Relaxed point defects in ZnInON (Pca21)

Each is one defect in a periodic cell, named by the atoms that it adds and removes. Nearby atoms may have rearranged, and its site needn't be the most stable one. Unless it was free, the lattice is the bulk crystal's, which may come from another functional.

Zn in place of one N atom (In16N15O16Zn17, charge +5), loosely relaxed in r2SCAN:
64
Lattice="-5.875 -6.8174 5.4636 5.875 -6.8174 5.4636 -5.875 6.8174 5.4636" pbc="T T T"
O -0.499 -0.85 0.725
Zn -0.445 -0.899 2.734
N 0.445 -2.487 3.391
N -2.452 2.503 3.363
O -2.312 -0.725 3.475
Zn -5.14 0.87 5.319
In -5.356 -2.606 5.378
Zn -5.374 -6.104 5.488
In -2.483 -4.377 5.497
In 3.437 -4.322 5.496
In 0.437 -2.527 5.512
Zn -2.369 -0.826 5.486
In -2.375 2.485 5.48
In -5.433 4.159 5.536
Zn 0.682 -5.876 5.633
N -3.361 -2.464 6.049
N -6.232 -4.397 6.072
N -0.451 -4.382 6.069
O -3.511 -6.071 6.212
O 2.506 -6.095 6.215
O -0.513 -0.777 6.235
O -3.398 0.739 6.164
N -6.362 2.175 6.209
Zn -7.164 0.289 6.901
In -6.416 -4.617 8.131
In -3.111 -2.498 8.113
In -3.431 -9.486 8.229
Zn -3.461 -5.959 8.231
Zn 2.537 -5.998 8.214
In -0.446 -4.34 8.182
Zn -3.398 0.776 8.18
In 2.661 -9.326 8.288
Zn -0.437 -0.916 8.25
O -8.104 -0.703 8.35
In -6.286 2.507 8.364
N 0.495 -9.362 8.605
O -2.442 -7.618 8.682
Zn -0.476 -7.649 8.695
O 0.636 -6.041 8.802
N -2.521 -4.356 8.818
N -8.362 2.394 8.842
N 0.447 -2.549 8.882
O -2.356 -0.766 8.913
N -2.5 2.378 8.858
O -5.297 -6.142 8.951
O -5.249 0.696 8.968
Zn -6.599 -0.576 9.424
Zn -2.679 -7.817 10.653
O -0.566 -7.617 10.941
In -2.497 -4.276 10.924
Zn -2.375 -0.832 10.937
Zn -5.344 -6.058 10.974
O -6.436 -0.773 11.308
N -3.401 -9.354 11.539
Zn -8.429 -0.894 11.501
O -3.379 -6.119 11.588
N -6.236 -4.42 11.561
N -9.266 -2.592 11.565
N -3.277 -2.441 11.578
In -5.353 -2.535 11.66
In -3.404 -9.333 13.658
Zn -3.549 -5.925 13.664
In -6.376 -4.474 13.727
O -5.315 -6.161 14.407

Zn in place of one N atom (In16N15O16Zn17, charge -1, atomic moments summing to 1.3 μB), loosely relaxed in r2SCAN:
64
Lattice="-5.875 -6.8174 5.4636 5.875 -6.8174 5.4636 -5.875 6.8174 5.4636" pbc="T T T"
O -0.526 -0.773 0.697
Zn -0.505 -0.89 2.72
N -2.575 2.372 3.341
N 0.463 -2.438 3.378
O -2.373 -0.746 3.437
Zn -5.33 -6.048 5.449
Zn 0.475 -6.019 5.444
Zn -5.312 0.911 5.417
In -5.366 4.312 5.429
In -2.439 -4.351 5.489
In 3.335 -4.323 5.466
In 0.488 -2.503 5.503
Zn -2.426 -0.825 5.473
In -2.403 2.493 5.461
In -5.427 -2.505 5.576
N -6.339 -4.436 5.954
N -3.323 -2.485 6.028
O 2.376 -6.113 6.133
N -0.395 -4.362 6.064
N -6.277 2.49 6.078
O -3.468 -6.092 6.178
O -0.534 -0.749 6.157
O -3.46 0.745 6.161
O -0.553 -7.517 6.278
Zn -6.611 -0.326 7.915
In -6.431 -4.59 8.096
In -3.409 -9.33 8.158
Zn 2.397 -6.053 8.159
Zn -3.412 -5.968 8.21
In -0.408 -4.319 8.19
In -3.316 -2.487 8.184
Zn -0.442 -0.843 8.179
Zn -3.432 0.81 8.189
In -6.348 2.625 8.202
In 2.469 -9.335 8.322
Zn -0.517 -7.66 8.296
N -2.45 -4.355 8.797
N 0.49 -2.47 8.771
Zn -5.76 -2.281 8.767
N -8.369 2.449 8.824
N -2.57 2.465 8.813
N 0.409 -9.3 8.871
O -2.426 -7.58 8.871
O -5.292 -6.184 8.914
O 0.55 -6.093 8.89
O -8.319 -0.651 8.897
O -2.307 -0.709 8.903
O -5.346 0.854 8.863
Zn -2.513 -7.654 10.869
Zn -5.38 -5.973 10.934
In -2.443 -4.286 10.925
Zn -2.433 -0.864 10.92
Zn -8.256 -0.835 10.931
In -5.385 -2.534 11.222
O -0.592 -7.456 11.444
N -9.199 -2.473 11.495
N -3.345 -9.278 11.568
O -3.474 -6.046 11.599
N -6.3 -4.418 11.683
N -3.3 -2.473 11.655
Zn -3.487 -5.925 13.623
In -3.304 -9.325 13.7
In -6.384 -4.344 13.808
O -5.311 -6.091 14.366

Zn in place of one N atom (In16N15O16Zn17, charge -3), relaxed in r2SCAN:
64
Lattice="-5.875 -6.8174 5.4636 5.875 -6.8174 5.4636 -5.875 6.8174 5.4636" pbc="T T T"
O -0.55 -0.799 0.701
Zn -0.543 -0.917 2.727
N -2.547 2.375 3.34
N 0.423 -2.464 3.383
O -2.403 -0.752 3.441
Zn -5.36 -6.074 5.427
Zn 0.424 -6.055 5.438
In 3.287 -4.34 5.45
Zn -5.324 0.938 5.408
In -5.367 4.318 5.402
In -2.472 -4.359 5.483
In 0.444 -2.507 5.506
Zn -2.456 -0.834 5.476
In -2.365 2.506 5.464
In -5.517 -2.466 5.81
N -3.312 -2.496 6.039
O 2.332 -6.125 6.139
N -0.424 -4.375 6.067
N -6.289 2.529 6.064
O -3.504 -6.096 6.189
O -0.562 -0.745 6.165
O -3.467 0.757 6.15
O -0.592 -7.51 6.344
Zn -6.589 -0.392 7.927
In -6.349 -4.614 8.069
In -3.453 -9.345 8.152
Zn -3.45 -5.969 8.232
Zn 2.408 -6.033 8.163
In -0.407 -4.334 8.189
In -3.331 -2.54 8.197
Zn -0.47 -0.847 8.181
Zn -3.474 0.782 8.188
In -6.401 2.618 8.185
Zn -0.525 -7.683 8.332
In 2.367 -9.329 8.367
Zn -5.761 -2.346 8.626
N 0.498 -2.474 8.742
N -2.431 -4.387 8.828
N -8.417 2.458 8.821
N -2.619 2.452 8.791
O -2.469 -7.598 8.854
O 0.562 -6.089 8.881
O -2.331 -0.733 8.924
O -8.386 -0.626 8.918
O -5.373 0.911 8.876
O -5.298 -6.281 8.964
N 0.366 -9.271 9.056
Zn -2.557 -7.643 10.856
Zn -2.475 -0.885 10.946
Zn -8.257 -0.838 10.937
Zn -5.434 -5.933 10.954
In -2.472 -4.276 10.955
In -5.398 -2.509 11.024
N -0.536 -11.326 11.334
O -0.698 -7.304 11.377
N -3.388 -9.28 11.55
N -9.216 -2.475 11.492
O -3.522 -6.035 11.596
N -3.338 -2.48 11.712
N -6.295 -4.376 11.761
Zn -3.516 -5.924 13.615
In -3.266 -9.323 13.686
In -6.397 -4.296 13.89
O -5.339 -6.105 14.346

Zn in place of one N atom (In16N15O16Zn17, charge +2, atomic moments summing to 0.7 μB), loosely relaxed in r2SCAN:
64
Lattice="-5.875 -6.8174 5.4636 5.875 -6.8174 5.4636 -5.875 6.8174 5.4636" pbc="T T T"
O -0.544 -0.747 0.683
Zn -0.505 -0.854 2.704
N 0.438 -2.463 3.289
O -2.374 -0.693 3.449
N -2.372 2.632 3.358
Zn -5.371 -6.036 5.414
In 3.397 -4.307 5.446
In -5.379 -2.504 5.379
In 0.421 -2.495 5.405
Zn -5.371 0.865 5.419
Zn 0.524 -5.946 5.51
In -2.476 -4.313 5.503
Zn -2.438 -0.856 5.491
In -5.39 4.299 5.504
In -2.481 2.417 5.566
N -6.279 -4.357 5.967
N -0.429 -4.33 6.071
N -3.389 -2.468 6.091
O -6.415 -0.766 6.092
N -6.291 2.448 6.094
O -0.535 -7.491 6.214
O -3.505 -6.067 6.174
O 2.423 -6.044 6.195
O -0.55 -0.751 6.161
O -3.509 0.706 6.163
In -6.176 -4.469 8.048
Zn -6.425 -0.519 7.999
In -3.384 -9.335 8.202
In 2.548 -9.305 8.24
Zn -0.456 -7.593 8.249
Zn -3.404 -6.026 8.215
Zn 2.511 -5.912 8.217
In -0.53 -4.307 8.196
In -3.536 -2.552 8.229
Zn -0.577 -0.862 8.188
Zn -3.426 0.81 8.202
In -6.348 2.527 8.215
N 0.454 -9.286 8.704
N -2.565 -4.367 8.817
N 0.336 -2.473 8.848
N -8.386 2.447 8.833
N -2.509 2.441 8.785
O -2.357 -7.584 8.882
O -5.303 -6.14 8.905
O 0.609 -6.012 8.878
O -8.243 -0.817 8.851
O -2.473 -0.799 8.887
O -5.321 0.742 8.913
Zn -7.173 -2.485 9.409
Zn -2.469 -7.652 10.896
Zn -5.358 -6.011 10.944
In -2.447 -4.323 10.937
Zn -2.433 -0.813 10.919
Zn -8.324 -0.781 11.058
In -5.362 -2.491 11.245
N -3.397 -9.285 11.456
N -9.188 -2.485 11.515
O -3.463 -6.081 11.631
N -6.288 -4.396 11.562
N -3.31 -2.459 11.554
In -3.623 -9.316 13.528
Zn -3.466 -5.954 13.643
In -6.337 -4.361 13.706
O -5.332 -6.128 14.331

Zn in place of one N atom (In16N15O16Zn17, charge +4, atomic moments summing to 0.6 μB), loosely relaxed in r2SCAN:
64
Lattice="-5.875 -6.8174 5.4636 5.875 -6.8174 5.4636 -5.875 6.8174 5.4636" pbc="T T T"
O -0.523 -0.843 0.74
Zn -0.451 -0.832 2.764
N -2.414 2.51 3.332
N 0.467 -2.456 3.369
O -2.329 -0.72 3.497
In -5.361 -2.596 5.374
Zn -5.165 0.891 5.362
Zn -5.395 -6.09 5.526
Zn 0.591 -5.962 5.523
In 3.415 -4.328 5.541
In 0.464 -2.529 5.501
Zn -2.386 -0.843 5.525
In -2.373 2.479 5.453
In -2.487 -4.348 5.555
In -5.447 4.168 5.559
N -0.428 -4.395 6.049
N -6.244 -4.381 6.081
N -3.386 -2.459 6.097
O -3.487 -6.113 6.165
O 2.437 -6.107 6.19
O -0.507 -0.788 6.224
O -3.397 0.754 6.165
N -6.38 2.199 6.238
Zn -7.189 0.286 7.026
In -3.396 -9.422 8.168
Zn -3.441 -5.989 8.187
Zn 2.547 -5.978 8.197
In -6.287 -4.376 8.198
In -0.466 -4.302 8.168
In -3.431 -2.494 8.223
Zn -0.496 -0.938 8.249
Zn -3.388 0.802 8.191
In 2.661 -9.32 8.289
In -6.293 2.519 8.399
N 0.483 -9.341 8.601
O -8.055 -0.718 8.562
Zn -0.465 -7.621 8.734
O -2.423 -7.601 8.752
O 0.633 -6.006 8.831
N -2.544 -4.342 8.782
O -5.292 -6.073 8.94
N 0.44 -2.536 8.901
O -2.401 -0.795 8.904
O -5.278 0.654 8.855
N -8.369 2.419 8.891
N -2.523 2.421 8.883
Zn -6.174 -1.077 9.103
Zn -2.664 -7.813 10.697
In -2.49 -4.301 10.899
Zn -2.399 -0.839 10.935
O -0.564 -7.598 11.032
Zn -5.333 -6.06 10.978
Zn -8.381 -0.879 11.104
O -6.397 -0.858 11.059
N -9.243 -2.554 11.505
N -3.394 -9.341 11.584
N -6.249 -4.444 11.596
N -3.276 -2.468 11.587
O -3.362 -6.125 11.659
In -5.361 -2.559 11.659
In -3.404 -9.31 13.702
Zn -3.539 -5.928 13.757
In -6.394 -4.474 13.751
O -5.339 -6.171 14.425

Zn in place of one N atom (In16N15O16Zn17, charge -2, atomic moments summing to 0.7 μB), loosely relaxed in r2SCAN:
64
Lattice="-5.875 -6.8174 5.4636 5.875 -6.8174 5.4636 -5.875 6.8174 5.4636" pbc="T T T"
O -0.542 -0.801 0.707
Zn -0.537 -0.905 2.732
N 0.438 -2.444 3.396
O -2.4 -0.751 3.439
N -2.577 2.368 3.368
Zn -5.348 -6.091 5.42
In 3.283 -4.338 5.424
Zn -5.32 0.928 5.412
In -5.379 4.304 5.41
Zn 0.433 -6.043 5.459
In -2.468 -4.353 5.486
In 0.458 -2.499 5.522
Zn -2.447 -0.833 5.471
In -2.373 2.502 5.49
In -5.484 -2.499 5.76
O 2.342 -6.118 6.14
N -0.421 -4.368 6.063
N -3.308 -2.491 6.051
N -6.285 2.505 6.088
O -3.497 -6.093 6.188
O -0.553 -0.735 6.158
O -3.468 0.749 6.157
O -0.584 -7.512 6.334
Zn -6.661 -0.335 7.905
In -6.47 -4.622 8.006
In -3.444 -9.329 8.145
Zn -3.448 -5.965 8.224
Zn 2.388 -6.048 8.167
In -0.437 -4.334 8.189
In -3.324 -2.509 8.21
Zn -0.475 -0.848 8.177
Zn -3.467 0.787 8.185
In -6.374 2.624 8.211
Zn -0.522 -7.687 8.328
In 2.386 -9.336 8.359
Zn -5.795 -2.323 8.632
N 0.474 -2.479 8.749
N -2.464 -4.371 8.835
N -8.397 2.447 8.823
N -2.611 2.458 8.771
O -2.464 -7.585 8.861
O -5.332 -6.18 8.924
O 0.543 -6.084 8.887
O -2.332 -0.718 8.93
O -8.357 -0.649 8.916
O -5.384 0.84 8.87
N 0.376 -9.281 9.033
Zn -2.543 -7.66 10.859
Zn -5.416 -5.933 10.952
In -2.465 -4.281 10.968
Zn -2.464 -0.884 10.956
Zn -8.258 -0.836 10.951
In -5.385 -2.497 11.06
N -0.526 -11.331 11.316
O -0.66 -7.362 11.417
N -9.222 -2.472 11.485
N -3.372 -9.289 11.566
O -3.504 -6.053 11.596
N -6.284 -4.371 11.736
N -3.325 -2.481 11.711
Zn -3.511 -5.927 13.617
In -3.3 -9.337 13.702
In -6.385 -4.302 13.863
O -5.332 -6.11 14.34

Zn in place of one In atom (In15N16O16Zn17, charge -1), loosely relaxed in r2SCAN:
64
Lattice="-5.875 -6.8174 5.4636 5.875 -6.8174 5.4636 -5.875 6.8174 5.4636" pbc="T T T"
O -0.537 -0.747 0.681
Zn -0.501 -0.822 2.728
N 0.419 -2.463 3.326
N -2.493 2.471 3.333
O -2.392 -0.738 3.424
Zn -5.389 -2.526 5.431
Zn -5.383 -5.953 5.471
Zn 0.493 -5.971 5.462
In -2.513 -4.281 5.474
In 3.461 -4.275 5.478
In 0.465 -2.505 5.461
Zn -2.481 -0.859 5.472
Zn -5.382 0.775 5.472
In -2.438 2.505 5.467
In -5.4 4.3 5.472
N -6.239 -4.278 6.028
N -3.458 -2.462 6.028
O 2.404 -6.045 6.141
N -0.449 -4.344 6.063
O -6.374 -0.822 6.123
O -0.555 -0.747 6.144
N -6.293 2.443 6.063
O -0.539 -7.553 6.174
O -3.477 -6.075 6.157
O -3.47 0.763 6.155
In -6.325 -4.271 8.146
In -3.457 -2.499 8.144
Zn -6.355 -0.858 8.134
In -3.405 -9.325 8.197
Zn -0.482 -7.669 8.237
Zn -3.437 -5.982 8.2
Zn 2.447 -5.975 8.188
In -0.488 -4.309 8.198
Zn -0.506 -0.835 8.188
Zn -3.432 0.835 8.199
In -6.357 2.5 8.199
In 2.428 -9.317 8.261
N -2.534 -4.333 8.802
N 0.418 -2.466 8.804
N -8.394 2.461 8.803
N -2.52 2.467 8.811
N 0.414 -9.272 8.892
O -2.403 -7.563 8.886
O -5.342 -6.052 8.885
O 0.548 -6.051 8.876
N -5.459 -2.455 8.855
O -8.261 -0.75 8.874
O -2.406 -0.761 8.882
O -5.338 0.743 8.878
Zn -2.386 -7.668 10.936
Zn -5.381 -5.971 10.931
In -2.471 -4.293 10.937
Zn -8.305 -0.827 10.92
Zn -2.448 -0.831 10.927
In -5.394 -2.502 10.966
N -3.374 -9.271 11.536
N -9.226 -2.465 11.527
O -3.468 -6.072 11.606
N -6.286 -4.348 11.582
N -3.351 -2.453 11.581
In -3.411 -9.325 13.668
Zn -3.435 -5.987 13.651
In -6.329 -4.279 13.725
O -5.332 -6.081 14.347

In in place of one O atom (In17N16O15Zn16, charge +1), loosely relaxed in r2SCAN:
64
Lattice="-5.875 -6.8174 5.4636 5.875 -6.8174 5.4636 -5.875 6.8174 5.4636" pbc="T T T"
Zn -0.933 -1.1 2.319
N 0.354 -2.247 3.316
N -2.574 2.492 3.32
O -2.519 -0.788 3.376
Zn -5.377 -5.955 5.408
Zn 0.484 -6.004 5.427
Zn -2.473 -0.818 5.424
In -2.464 2.505 5.442
In -5.348 4.287 5.377
In 3.352 -4.313 5.504
In -2.445 -4.243 5.47
In -5.404 -2.474 5.526
In 0.486 -2.526 5.497
Zn -5.375 0.853 5.455
N -0.403 -4.356 6.044
N -6.325 -4.344 5.998
O -0.505 -7.584 6.129
O -3.455 -6.056 6.09
O 2.372 -6.089 6.142
N -3.354 -2.435 6.081
O -0.523 -0.681 6.06
O -3.476 0.756 6.125
N -6.267 2.502 6.074
O -6.409 -0.713 6.169
Zn -3.013 -5.992 8.012
Zn -3.473 0.857 8.137
In 2.375 -9.405 8.165
In -3.437 -9.267 8.176
Zn -0.388 -7.635 8.154
Zn 2.41 -5.962 8.178
In -6.405 -4.421 8.154
In -0.388 -4.276 8.177
In -3.443 -2.537 8.192
Zn -6.34 -0.836 8.19
In -6.321 2.54 8.191
Zn -0.585 -0.85 8.271
N 0.451 -2.409 8.73
O -2.249 -7.609 8.849
N -2.438 -4.326 8.782
N -5.497 -2.531 8.752
O -2.462 -0.733 8.826
N -8.331 2.512 8.828
N -2.666 2.497 8.843
N 0.422 -9.254 8.871
O 0.548 -6.039 8.891
O -8.212 -0.754 8.923
O -5.353 0.77 8.864
In -5.168 -6.684 9.41
Zn -2.556 -0.84 10.821
Zn -2.398 -7.631 10.902
In -2.426 -4.317 10.911
In -5.417 -2.55 10.881
Zn -8.269 -0.864 10.927
O -0.587 -0.762 11.395
N -3.35 -9.24 11.506
N -9.227 -2.458 11.524
N -3.369 -2.495 11.499
N -6.355 -4.292 11.669
O -3.374 -6.045 11.761
Zn -5.303 -5.873 11.913
In -3.372 -9.273 13.635
Zn -3.293 -5.976 13.804
In -6.503 -4.161 13.814
O -5.348 -6.02 14.195

In in place of one O atom (In17N16O15Zn16, charge +3), loosely relaxed in r2SCAN:
64
Lattice="-5.875 -6.8174 5.4636 5.875 -6.8174 5.4636 -5.875 6.8174 5.4636" pbc="T T T"
Zn -0.896 -1.134 2.401
N -2.487 2.435 3.314
N 0.43 -2.229 3.387
O -2.497 -0.789 3.395
In -2.451 -4.22 5.339
Zn -5.381 -5.975 5.377
Zn 0.485 -5.995 5.45
Zn -2.452 -0.823 5.443
In -2.475 2.49 5.443
In -5.376 4.304 5.38
In 3.376 -4.343 5.532
Zn -5.371 0.861 5.469
In 0.484 -2.56 5.566
In -5.392 -2.48 5.57
O -3.443 -6.048 5.975
N -6.29 -4.378 6.049
N -0.454 -4.375 6.048
O -6.453 6.062 6.004
N -3.335 -2.454 6.078
O -0.516 -0.73 6.105
O -3.473 0.746 6.135
N -6.265 2.508 6.09
O -0.559 -7.557 6.177
O 2.358 -6.093 6.166
O -6.402 -0.705 6.177
Zn -2.888 -5.829 7.784
In -3.416 -9.371 8.129
In 2.304 -9.341 8.167
Zn -0.469 -7.609 8.182
Zn 2.399 -5.98 8.188
In -6.325 -4.358 8.183
In -0.4 -4.265 8.188
In -3.396 -2.524 8.197
Zn -0.551 -0.856 8.244
Zn -6.336 -0.812 8.202
Zn -3.456 0.824 8.155
In -6.303 2.551 8.206
N 0.482 -2.425 8.729
N -8.378 2.52 8.692
N -2.438 -4.322 8.84
N -5.457 -2.491 8.77
N 0.341 -9.209 8.918
O -2.6 -7.497 8.887
O 0.516 -6.041 8.897
O -8.233 -0.743 8.862
O -2.419 -0.745 8.851
O -5.348 0.78 8.883
N -2.638 2.457 8.875
In -4.826 -6.786 9.393
In -5.429 -2.496 10.901
Zn -8.279 -0.874 10.868
Zn -2.537 -0.829 10.852
Zn -2.35 -7.711 10.971
In -2.44 -4.3 10.977
N -3.344 -9.282 11.535
O -3.524 -6.114 11.52
N -9.237 -2.463 11.49
N -3.393 -2.469 11.514
N -6.385 -4.216 11.689
Zn -5.452 -5.842 11.816
In -3.337 -9.323 13.661
Zn -3.357 -5.993 13.711
In -6.486 -4.173 13.835
O -5.343 -6.015 14.199

In in place of one N atom (In17N15O16Zn16, charge +2), loosely relaxed in r2SCAN:
64
Lattice="-5.875 -6.8174 5.4636 5.875 -6.8174 5.4636 -5.875 6.8174 5.4636" pbc="T T T"
O -0.55 -0.719 0.708
Zn -0.5 -0.931 2.728
N -2.317 2.564 3.334
N 0.46 -2.477 3.354
O -2.347 -0.658 3.463
Zn -5.315 -6.1 5.339
In 3.289 -4.284 5.378
In -5.398 -2.505 5.386
Zn -5.337 0.919 5.419
Zn 0.494 -5.956 5.494
In -2.46 -4.347 5.535
In 0.44 -2.469 5.474
Zn -2.436 -0.826 5.505
In -2.458 2.478 5.54
In -5.431 4.298 5.496
N -3.384 -2.472 6.023
O -6.434 -0.733 5.992
N -0.413 -4.319 6.075
O -3.488 0.742 6.143
N -6.32 2.45 6.119
O -3.507 -6.092 6.175
O 2.405 -6.05 6.168
O -0.558 -0.724 6.168
O -0.585 -7.42 6.301
In -6.378 -4.855 7.79
Zn -6.571 -0.278 7.838
In -3.407 -9.319 8.146
Zn -3.409 -6.003 8.215
Zn 2.477 -5.941 8.189
In -0.52 -4.285 8.195
In -3.605 -2.579 8.181
Zn -0.59 -0.907 8.18
Zn -3.446 0.767 8.177
In -6.337 2.557 8.246
In 2.64 -9.319 8.379
Zn -0.517 -7.521 8.367
N 0.451 -9.283 8.66
N -2.577 2.438 8.731
N -2.559 -4.346 8.803
N 0.386 -2.478 8.84
O -8.223 -0.76 8.83
O -2.409 -7.587 8.893
O -5.296 -6.18 8.911
O 0.619 -5.989 8.894
O -2.485 -0.835 8.876
O -5.339 0.735 8.891
N -8.369 2.399 8.87
In -6.53 -2.492 9.319
Zn -2.53 -7.646 10.887
Zn -5.382 -5.97 10.947
In -2.476 -4.284 10.928
Zn -2.451 -0.825 10.907
Zn -8.306 -0.81 10.982
N -0.456 -11.221 11.232
N -3.385 -9.274 11.536
N -9.236 -2.466 11.478
O -3.482 -6.052 11.606
N -6.286 -4.357 11.6
N -3.258 -2.441 11.677
In -5.342 -2.42 11.777
In -3.508 -9.314 13.636
Zn -3.475 -5.949 13.611
In -6.389 -4.427 13.786
O -5.328 -6.174 14.288

In in place of one N atom (In17N15O16Zn16, charge +4), loosely relaxed in r2SCAN:
64
Lattice="-5.875 -6.8174 5.4636 5.875 -6.8174 5.4636 -5.875 6.8174 5.4636" pbc="T T T"
O -0.537 -0.824 0.732
Zn -0.46 -0.83 2.75
N 0.53 -2.379 3.41
O -2.343 -0.785 3.446
N -2.474 2.435 3.357
In -5.378 -2.564 5.349
Zn -5.249 0.818 5.428
Zn 0.552 -6.011 5.515
In -2.448 -4.382 5.489
In 3.4 -4.334 5.524
In 0.508 -2.486 5.543
Zn -2.389 -0.852 5.471
In -2.431 2.459 5.477
In -5.43 4.205 5.546
Zn -5.398 -6.056 5.555
N -0.394 -4.368 6.019
N -3.363 -2.498 6.007
O -0.554 -7.576 6.127
O -3.478 -6.12 6.141
N -6.266 -4.356 6.085
O 2.418 -6.101 6.19
O -0.517 -0.758 6.219
O -3.431 0.71 6.173
N -6.365 2.273 6.23
O -6.39 -0.819 6.264
Zn -7.413 0.691 7.176
In -3.289 -2.531 8.118
In 2.612 -9.389 8.242
In -3.342 -9.338 8.173
Zn -0.458 -7.637 8.228
Zn -3.402 -6.031 8.166
Zn 2.488 -6.04 8.21
In -6.359 -4.446 8.189
In -0.42 -4.361 8.157
Zn -0.503 -0.933 8.244
Zn -3.384 0.808 8.194
In -6.165 2.6 8.432
In -6.027 -1.323 8.483
N 0.478 -9.348 8.654
N -2.499 -4.376 8.737
O -8.118 -0.747 8.814
N -8.293 2.332 8.787
O -2.336 -7.58 8.877
O -5.268 -6.069 8.927
O 0.584 -6.096 8.903
N 0.421 -2.544 8.883
O -2.409 -0.794 8.897
O -5.303 0.646 8.898
N -2.547 2.446 8.862
Zn -2.503 -7.806 10.815
In -2.484 -4.251 10.83
Zn -8.338 -0.872 10.941
Zn -2.42 -0.825 10.935
Zn -5.335 -6.043 10.961
In -5.383 -2.554 11.401
N -9.231 -2.523 11.509
N -3.346 -9.323 11.624
N -6.269 -4.428 11.559
N -3.311 -2.463 11.55
O -3.36 -6.1 11.673
In -3.413 -9.357 13.735
In -6.413 -4.411 13.715
Zn -3.647 -5.963 13.844
O -5.425 -6.145 14.442

In in place of one N atom (In17N15O16Zn16, charge +6), loosely relaxed in r2SCAN:
64
Lattice="-5.875 -6.8174 5.4636 5.875 -6.8174 5.4636 -5.875 6.8174 5.4636" pbc="T T T"
O -0.443 -0.704 0.682
Zn -0.435 -0.887 2.684
In -3.106 -2.509 2.973
N 0.441 -2.476 3.323
O -2.304 -0.617 3.446
N -2.462 2.602 3.495
Zn -5.394 -5.968 5.346
In 3.281 -4.301 5.273
In -5.404 -2.519 5.402
In 0.401 -2.471 5.438
Zn -5.415 0.795 5.386
In -5.391 4.326 5.419
Zn 0.476 -6.012 5.458
In -2.407 -4.353 5.478
Zn -2.388 -0.85 5.45
In -2.684 2.253 5.837
N -3.371 -2.49 6.009
O -6.48 -0.795 6.032
N -0.389 -4.369 6.08
O -0.539 -0.665 6.142
N -6.181 2.444 6.064
O 2.405 -6.041 6.156
O -3.606 -5.918 6.235
O -3.611 0.511 6.226
In -6.593 -4.791 7.903
Zn -6.605 -0.406 7.889
In -3.075 -2.491 8.088
In -3.421 -9.25 8.166
Zn 2.416 -5.987 8.179
In -0.467 -4.341 8.195
Zn -0.464 -0.802 8.151
In -6.244 2.506 8.186
Zn -0.526 -7.621 8.323
Zn -3.474 -5.903 8.265
Zn -3.497 0.706 8.265
N 0.539 -9.285 8.641
N -2.572 2.439 8.563
O -2.401 -7.517 8.819
O 0.568 -6.074 8.846
N 0.359 -2.464 8.772
N -8.278 2.351 8.832
O -5.343 -6.079 8.885
N -2.524 -4.321 8.865
O -8.177 -0.953 8.901
O -2.362 -0.747 8.939
O -5.361 0.632 8.895
In -7.279 -2.561 10.054
Zn -2.546 -7.623 10.845
Zn -5.399 -5.894 10.886
In -2.369 -4.308 10.978
Zn -2.341 -0.773 10.97
Zn -8.54 -0.602 11.145
N -0.523 -11.154 11.355
N -3.402 -9.285 11.398
N -6.335 -4.164 11.396
O -6.468 -0.872 11.425
N -9.152 -2.465 11.451
O -3.498 -6.026 11.592
N -3.043 -2.434 11.721
In -5.068 -2.437 11.785
In -3.579 -9.373 13.468
Zn -3.472 -5.911 13.576
In -6.363 -4.338 13.698
O -5.303 -6.054 14.273

In in place of one N atom (In17N15O16Zn16, charge -2), relaxed in r2SCAN:
64
Lattice="-5.875 -6.8174 5.4636 5.875 -6.8174 5.4636 -5.875 6.8174 5.4636" pbc="T T T"
O -0.525 -0.794 0.687
Zn -0.514 -0.91 2.705
N -2.558 2.371 3.33
N 0.452 -2.445 3.372
O -2.359 -0.72 3.432
Zn -5.333 -6.072 5.435
Zn 0.45 -6.064 5.412
Zn -5.303 0.933 5.414
In -5.35 4.316 5.399
In -2.412 -4.403 5.465
In 3.291 -4.331 5.454
In 0.475 -2.507 5.491
Zn -2.41 -0.795 5.454
In -2.352 2.501 5.453
In -5.462 -2.48 5.702
N -3.266 -2.503 5.924
N -6.277 2.52 6.044
O 2.356 -6.129 6.12
N -0.375 -4.377 6.06
O -3.485 -6.093 6.189
O -0.528 -0.75 6.154
O -3.45 0.756 6.153
O -0.6 -7.47 6.371
Zn -6.677 -0.276 7.872
In -6.388 -4.639 8.038
In -3.426 -9.339 8.141
Zn 2.417 -6.043 8.14
In -3.153 -2.52 8.084
Zn -3.427 -5.958 8.225
In -0.354 -4.356 8.18
Zn -0.41 -0.844 8.168
Zn -3.464 0.784 8.191
In -6.366 2.649 8.161
In 2.459 -9.334 8.432
Zn -0.53 -7.655 8.365
N 0.507 -2.485 8.744
N -2.382 -4.387 8.795
In -5.668 -2.266 8.782
O -5.37 0.929 8.849
N -8.366 2.428 8.814
N -2.623 2.457 8.805
O -2.462 -7.591 8.86
O -5.284 -6.251 8.937
O 0.591 -6.103 8.895
O -2.267 -0.705 8.908
O -8.407 -0.62 8.907
N 0.394 -9.289 8.952
Zn -2.543 -7.643 10.852
Zn -5.406 -5.935 10.93
In -2.46 -4.248 10.922
Zn -2.454 -0.894 10.925
Zn -8.246 -0.836 10.93
N -0.508 -11.299 11.318
In -5.381 -2.525 11.331
O -0.651 -7.363 11.36
N -9.195 -2.478 11.481
N -3.364 -9.273 11.557
O -3.49 -6.021 11.572
N -6.305 -4.433 11.792
N -3.27 -2.473 11.765
Zn -3.517 -5.903 13.588
In -3.273 -9.322 13.689
In -6.409 -4.344 13.916
O -5.307 -6.109 14.362
